Relaxed surfaces of Li3Tl2InCd6Te4Se8 (P2)

Miller indices refer to the conventional cell with roughly a = 6.2 Å, b = 18.5 Å, c = 6.2 Å, beta = 90.1°. A slab's termination, or an adsorbate's site, needn't be the most stable one. Unless it was free, the lattice is the bulk crystal's, which may come from another functional.

A (010) slab (6 Cd, 1 In, 3 Li, 8 Se, 4 Te and 2 Tl atoms), relaxed in r2SCAN+rVV10 with the first 12 atoms held:
24
Lattice="6.1793 0 0 0.0022 6.1985 0 0 0 31.2972" pbc="T T F"
Se 1.527 1.577 11.748
Se 4.655 4.622 11.748
Cd 3.09 0 13.18
Cd 0.001 3.099 13.289
Se 4.608 1.528 14.729
Se 1.573 4.67 14.729
Cd 0 0 16.21
Cd 3.091 3.099 16.227
Se 1.528 1.557 17.721
Se 4.653 4.641 17.721
Li 3.09 0 18.953
In 0.001 3.099 19.18
Tl 3.09 0 6.715
Li 0.001 3.099 8.458
Se 4.535 1.445 8.732
Se 1.646 4.753 8.732
Cd 3.091 3.099 10.24
Cd 0 0 10.255
Te 4.638 1.31 20.689
Te 1.543 4.888 20.689
Tl 3.091 3.099 22.314
Li 0 0 22.534
Te 0.977 2.145 24.127
Te 5.205 4.054 24.127

A (010) slab (12 Cd, 2 In, 6 Li, 16 Se, 8 Te and 4 Tl atoms), relaxed in r2SCAN+rVV10 with the first 28 atoms held:
48
Lattice="6.1985 0 0 -0.0044 12.3585 0 0 0 32.8445" pbc="T T F"
Cd 0 0 11.811
Cd 3.098 3.09 11.784
Cd -0.002 6.179 11.811
Cd 3.096 9.269 11.784
Se 4.621 1.526 13.295
Se 1.575 4.653 13.295
Se 4.619 7.705 13.295
Se 1.573 10.832 13.295
Cd -0.001 3.09 14.727
Cd -0.003 9.269 14.727
Cd 3.099 0 14.836
Cd 3.097 6.179 14.836
Se 1.527 1.572 16.276
Se 4.669 4.608 16.276
Se 1.525 7.751 16.276
Se 4.667 10.787 16.276
Cd 0 0 17.757
Cd 3.098 3.09 17.775
Cd -0.002 6.179 17.757
Cd 3.096 9.269 17.775
Se 4.641 1.528 19.268
Se 1.555 4.652 19.268
Se 4.639 7.707 19.268
Se 1.553 10.831 19.268
Li -0.001 3.09 20.5
Li -0.003 9.269 20.5
In 3.099 0 20.727
In 3.097 6.179 20.727
Te 4.031 8.269 7.054
Te 2.161 10.269 7.054
Tl -0.001 3.09 8.431
Tl -0.003 9.269 8.765
Li 3.354 6.497 9.174
Li 2.838 12.04 9.174
Se 1.58 1.487 10.273
Se 4.616 4.692 10.273
Se 1.523 7.685 10.302
Se 4.669 10.853 10.302
Te 1.411 1.518 22.294
Te 4.785 4.662 22.294
Te 1.443 7.73 22.309
Te 4.749 10.808 22.309
Li 5.842 0.324 23.84
Li 0.354 5.855 23.84
Tl 3.098 3.09 23.946
Tl 3.096 9.269 24.387
Te 5.196 2.15 25.816
Te 1 4.029 25.816

A (101) slab (18 Cd, 3 In, 9 Li, 24 Se, 12 Te and 6 Tl atoms), relaxed in r2SCAN+rVV10 with the first 24 atoms held:
72
Lattice="8.7509 0 0 0 18.4445 0 0 0 25.5655" pbc="T T F"
Te 2.098 16.753 11.577
Li 0.027 0.007 11.696
Se 2.204 4.792 11.713
Se 6.601 4.792 11.68
Cd 0.027 6.295 11.696
Cd 4.403 6.268 11.696
Se 2.219 10.76 11.662
Se 6.587 10.76 11.731
Cd 0.027 12.241 11.696
Cd 4.403 12.258 11.696
Tl 4.403 18.432 11.696
Te 6.708 16.753 11.816
Te 0.216 1.684 13.781
Tl 6.597 3.231 13.885
Li 2.222 3.535 13.885
Se 0.067 7.779 13.891
Se 4.377 7.779 13.879
Cd 6.597 9.211 13.885
Cd 2.222 9.32 13.885
Se 0.051 13.752 13.878
Se 4.392 13.752 13.892
Li 6.597 14.984 13.885
In 2.222 15.211 13.885
Te 4.227 1.684 13.989
Te 2.38 16.559 6.827
Te 6.551 16.601 7.072
Se 6.554 4.63 7.172
Se 2.205 10.71 7.184
Se 6.619 10.655 7.156
Se 2.196 4.716 7.294
Li 4.368 18.18 7.493
Tl 0.234 17.913 7.755
Cd 4.47 5.885 7.881
Cd 8.656 5.853 7.882
Cd 4.439 11.828 7.855
Cd 0.01 11.897 7.889
Li 2.267 15.19 9.229
Te 4.586 1.653 9.379
Li 6.564 3.549 9.43
Cd 2.21 9.317 9.404
Cd 6.594 9.361 9.447
Te 8.589 1.634 9.532
Tl 2.219 3.202 9.508
Se 4.378 13.806 9.545
In 6.565 15.231 9.475
Se 0.013 7.842 9.559
Se 4.412 7.852 9.576
Se 0.062 13.865 9.586
Se 2.221 4.836 15.997
Se 6.587 4.819 16.044
Se 6.601 10.846 15.966
Te 6.435 16.811 15.977
Cd 0.009 6.322 16.138
Cd 4.42 6.338 16.131
Se 2.216 10.781 16.082
Cd 0.072 12.327 16.139
Cd 4.371 12.31 16.14
Tl 0.044 18.435 16.109
Te 2.384 16.799 16.183
Li 4.448 0.202 16.348
Tl 2.347 2.84 17.746
Cd 2.212 8.776 17.749
Cd 6.605 8.908 17.689
In 6.606 14.739 17.777
Li 6.563 3.171 17.873
Li 2.197 14.838 18.082
Se 8.745 7.645 18.412
Se 4.447 7.67 18.403
Se 0.002 13.612 18.433
Se 4.432 13.631 18.407
Te 8.69 1.567 18.483
Te 4.564 1.607 18.688

A (10-1) slab (18 Cd, 3 In, 9 Li, 24 Se, 12 Te and 6 Tl atoms), relaxed in r2SCAN+rVV10 with the first 24 atoms held:
72
Lattice="8.7539 0 0 0 18.4445 0 0 0 25.6376" pbc="T T F"
Te 6.449 1.684 11.575
Se 6.558 7.779 11.725
Se 6.545 13.752 11.74
Li 4.363 0.007 11.758
Cd 4.363 6.295 11.758
Cd 8.74 6.268 11.758
Se 2.169 7.779 11.79
Cd 4.363 12.241 11.758
Cd 8.74 12.258 11.758
Se 2.182 13.752 11.775
Tl 8.74 18.432 11.758
Te 2.278 1.684 11.94
Te 4.476 16.753 13.829
Tl 6.545 3.231 13.945
Li 2.168 3.535 13.945
Se 4.34 4.792 13.935
Cd 6.545 9.211 13.945
Cd 2.168 9.32 13.945
Se 4.391 10.76 13.949
Se 8.699 10.76 13.942
Li 6.545 14.984 13.945
In 2.168 15.211 13.945
Se 8.75 4.792 13.956
Te 8.614 16.753 14.062
Te 6.765 1.904 6.9
Te 2.192 1.818 7.071
Se 6.556 7.825 7.248
Se 2.223 7.879 7.221
Se 2.152 13.891 7.219
Se 6.544 13.841 7.406
Li 8.749 0.266 7.541
Tl 4.626 0.524 7.807
Cd 0.04 6.708 7.924
Cd 0.071 12.652 7.949
Cd 4.362 6.631 7.966
Cd 4.248 12.679 7.951
Li 6.618 3.319 9.274
Te 0.123 16.786 9.429
Tl 2.155 3.198 9.532
Cd 2.189 9.17 9.507
Cd 6.556 9.215 9.468
Li 2.16 14.971 9.487
Se 8.691 4.731 9.604
Se 0.006 10.684 9.637
Se 4.358 10.695 9.624
In 6.564 15.257 9.584
Te 4.238 16.812 9.602
Se 4.447 4.668 9.657
Te 1.977 1.621 15.978
Se 2.159 7.697 16.034
Se 6.529 7.765 16.143
Se 2.155 13.726 16.072
Se 6.534 13.707 16.082
Cd 4.384 6.212 16.188
Cd 8.68 6.226 16.196
Cd 4.324 12.205 16.194
Cd 8.741 12.2 16.192
Tl 4.327 18.439 16.163
Te 6.676 1.617 16.298
Li 0.001 18.226 16.437
Tl 2.158 3.738 17.827
Cd 2.16 9.633 17.754
Cd 6.533 9.767 17.809
In 6.607 15.635 17.786
Li 2.077 15.324 17.951
Li 6.483 3.652 18.119
Se 4.344 4.947 18.487
Se 8.68 4.905 18.456
Se 0.009 10.885 18.467
Se 4.307 10.893 18.47
Te 4.261 16.86 18.547
Te 0.018 16.808 18.765

A (130) slab (18 Cd, 3 In, 9 Li, 24 Se, 12 Te and 6 Tl atoms), relaxed in r2SCAN+rVV10 with the first 24 atoms held:
72
Lattice="6.1793 0 0 0.0065 26.1914 0 0 0 25.6837" pbc="T T F"
Te 4.642 19.776 11.565
In 0.01 22.081 11.679
Se 4.662 24.203 11.729
Cd 0.004 0.181 11.753
Se 4.613 2.309 11.778
Se 4.659 6.605 11.84
Li 0.009 17.598 11.798
Cd 0.005 4.439 11.862
Cd 0.007 8.77 11.897
Se 4.66 10.931 11.924
Te 4.844 15.278 11.858
Li 0.008 12.913 12.12
Li 3.101 24.441 13.701
Se 1.533 0.223 13.922
Cd 3.095 2.37 13.948
Se 1.578 4.54 13.991
Cd 3.096 6.716 13.967
Tl 3.099 19.812 13.967
Te 1.557 22.214 13.983
Se 1.533 8.844 14.061
Cd 3.097 10.989 14.06
Se 1.534 13.126 14.1
Tl 3.098 15.328 14.087
Te 1.352 17.557 14.119
Te 4.492 15.443 7.101
Te 4.579 10.867 7.159
Se 4.609 19.87 7.2
Se 4.581 2.284 7.34
Se 4.534 24.185 7.268
Se 4.576 6.624 7.383
Li 5.979 13.111 7.472
Li 6.014 8.599 7.813
Cd 5.773 22.053 7.948
Cd 5.778 0.146 8.045
In 5.698 17.73 7.986
Cd 5.761 4.507 8.061
Li 3.069 19.99 9.212
Cd 3.135 2.397 9.508
Cd 3.147 24.205 9.487
Cd 3.208 6.681 9.555
Tl 3.267 10.763 9.563
Tl 3.06 15.096 9.578
Se 1.595 22.012 9.614
Se 1.629 0.162 9.682
Se 1.589 4.491 9.745
Se 1.519 8.719 9.735
Te 1.298 12.952 9.709
Te 1.66 17.7 9.681
Te 4.802 24.182 15.85
In 0.036 0.449 16.039
Se 4.642 2.456 16.108
Se 4.646 6.654 16.137
Se 4.681 10.978 16.195
Te 4.874 19.709 16.241
Cd 0.163 4.575 16.25
Cd 0.043 8.775 16.282
Cd 0.044 13.115 16.323
Se 4.706 15.34 16.276
Li 0.12 22.008 16.364
Li 0.027 17.314 16.579
Tl 2.745 24.28 17.721
Cd 2.644 6.66 17.823
Cd 2.658 10.981 17.818
Cd 2.688 15.226 17.88
Tl 2.653 19.546 17.928
Li 2.992 2.685 17.971
Te 1.387 0.401 18.5
Se 1.45 4.498 18.485
Se 1.427 8.845 18.519
Se 1.401 13.14 18.586
Se 1.454 17.407 18.692
Te 1.479 21.977 18.799

A (101) slab (36 Cd, 6 In, 18 Li, 48 Se, 24 Te and 12 Tl atoms), relaxed in r2SCAN+rVV10:
144
Lattice="8.7509 0 0 0 36.889 0 0 0 27.7698" pbc="T T F"
Se 6.471 4.655 6.965
Se 2.104 10.913 6.999
Se 6.507 10.875 6.973
Te 6.291 16.825 7.036
Te 2.094 17.182 7.033
Se 2.187 4.736 7.076
Cd 8.629 5.803 7.612
Cd 4.419 5.907 7.748
Cd 4.328 11.997 7.754
Cd 8.662 12.05 7.782
Li 4.267 18.439 7.845
Tl 8.553 18.266 7.997
Te 8.552 1.445 9.032
Te 4.505 1.48 8.985
Li 6.577 3.372 9.123
Cd 2.117 9.367 9.119
Tl 2.068 3.034 9.18
Se 8.683 7.888 9.22
Cd 6.512 9.399 9.152
Li 2.102 15.455 9.183
Se 4.323 7.929 9.399
Se 4.186 13.987 9.437
In 6.406 15.323 9.355
Se 4.488 31.827 9.434
Se 8.694 14.038 9.474
Se 0.03 31.889 9.468
Se 0.099 25.979 9.618
Te 4.815 20.363 9.678
Te 7.82 20.43 9.703
Li 2.289 33.067 9.726
Se 4.59 25.894 9.896
In 6.607 33.037 10.06
Li 4.684 23.186 10.256
Tl 1.943 20.95 10.449
Cd 2.308 27.042 10.395
Cd 6.772 27.237 10.468
Li 0.031 0.021 11.252
Se 6.516 4.799 11.28
Cd 0.005 6.236 11.303
Tl 4.339 0.021 11.369
Se 2.148 4.722 11.404
Se 2.129 10.915 11.351
Se 6.484 10.966 11.37
Cd 4.291 6.258 11.487
Te 2.093 35.145 11.506
Cd 4.282 12.435 11.607
Cd 8.705 12.411 11.614
Te 2.066 17.016 11.569
Te 6.695 35.234 11.702
Te 6.694 16.733 11.768
Li 8.567 18.64 11.805
Cd 0.154 30.676 11.779
Cd 4.419 30.675 11.787
Cd 0.135 24.634 11.904
Tl 4.499 18.508 12.006
Se 6.628 23.228 12.049
Se 2.429 23.275 11.981
Se 2.292 29.117 11.973
Se 6.666 29.234 12.108
Cd 4.592 24.926 12.415
Se 8.721 7.986 13.306
Te 0.153 1.668 13.434
Cd 6.431 9.34 13.422
Tl 6.542 3.268 13.476
Cd 2.232 9.38 13.468
Li 2.166 3.57 13.61
Se 4.318 7.768 13.669
Te 4.206 1.687 13.752
Se 4.283 13.836 13.837
Se 8.736 13.836 13.837
In 2.13 15.347 13.84
Li 6.508 15.068 13.9
Se 0.161 32.281 13.933
Se 4.458 32.28 13.933
Li 6.686 33.513 13.87
In 2.313 33.792 13.929
Te 0.237 20.131 14.018
Se 0.125 26.213 14.101
Li 2.277 22.014 14.16
Te 4.29 20.113 14.336
Tl 6.652 21.713 14.294
Cd 2.211 27.825 14.302
Cd 6.764 27.784 14.348
Se 4.474 26.43 14.464
Cd 8.602 6.482 15.355
Se 6.567 4.783 15.721
Se 6.528 10.79 15.662
Tl 8.695 0.063 15.764
Se 2.014 4.831 15.789
Se 2.151 10.672 15.796
Cd 4.309 6.19 15.865
Li 4.627 0.195 15.965
Cd 0.024 12.231 15.983
Cd 4.29 12.231 15.991
Te 6.501 35.178 16.002
Te 6.499 16.79 16.067
Cd 0.161 30.879 16.163
Cd 4.489 30.855 16.156
Te 2.377 35.461 16.201
Te 2.35 16.701 16.264
Cd 0.153 24.702 16.283
Tl 0.105 18.466 16.401
Se 2.295 23.167 16.366
Se 2.314 29.36 16.419
Se 6.71 29.411 16.4
Li 4.413 18.466 16.518
Se 6.678 23.243 16.49
Cd 4.438 24.681 16.467
Tl 2.5 2.506 17.321
Cd 6.423 8.792 17.302
Cd 2.135 8.598 17.375
Li 8.511 4.741 17.514
In 6.588 14.593 17.71
Se 8.604 7.449 17.874
Li 2.155 14.622 18.044
Te 8.379 1.919 18.091
Te 5.375 1.985 18.067
Se 4.344 7.534 18.152
Se 4.413 13.445 18.302
Se 8.707 13.383 18.336
Se 0.258 32.432 18.332
Se 4.5 32.483 18.296
Se 0.121 26.373 18.37
In 6.788 33.767 18.415
Se 4.511 26.332 18.55
Tl 2.376 21.478 18.59
Li 6.617 21.817 18.647
Cd 6.682 27.843 18.618
Li 2.341 33.9 18.587
Te 4.643 19.89 18.738
Cd 2.326 27.812 18.651
Te 8.69 19.924 18.785
Tl 4.641 36.711 19.773
Li 0.176 36.883 19.925
Cd 0.024 24.351 20.022
Cd 0.115 30.441 20.016
Cd 4.532 30.494 19.988
Cd 4.566 24.248 20.158
Se 2.257 23.181 20.694
Te 6.903 35.269 20.734
Te 2.349 35.627 20.736
Se 6.723 23.1 20.805
Se 6.687 29.319 20.797
Se 2.339 29.358 20.771
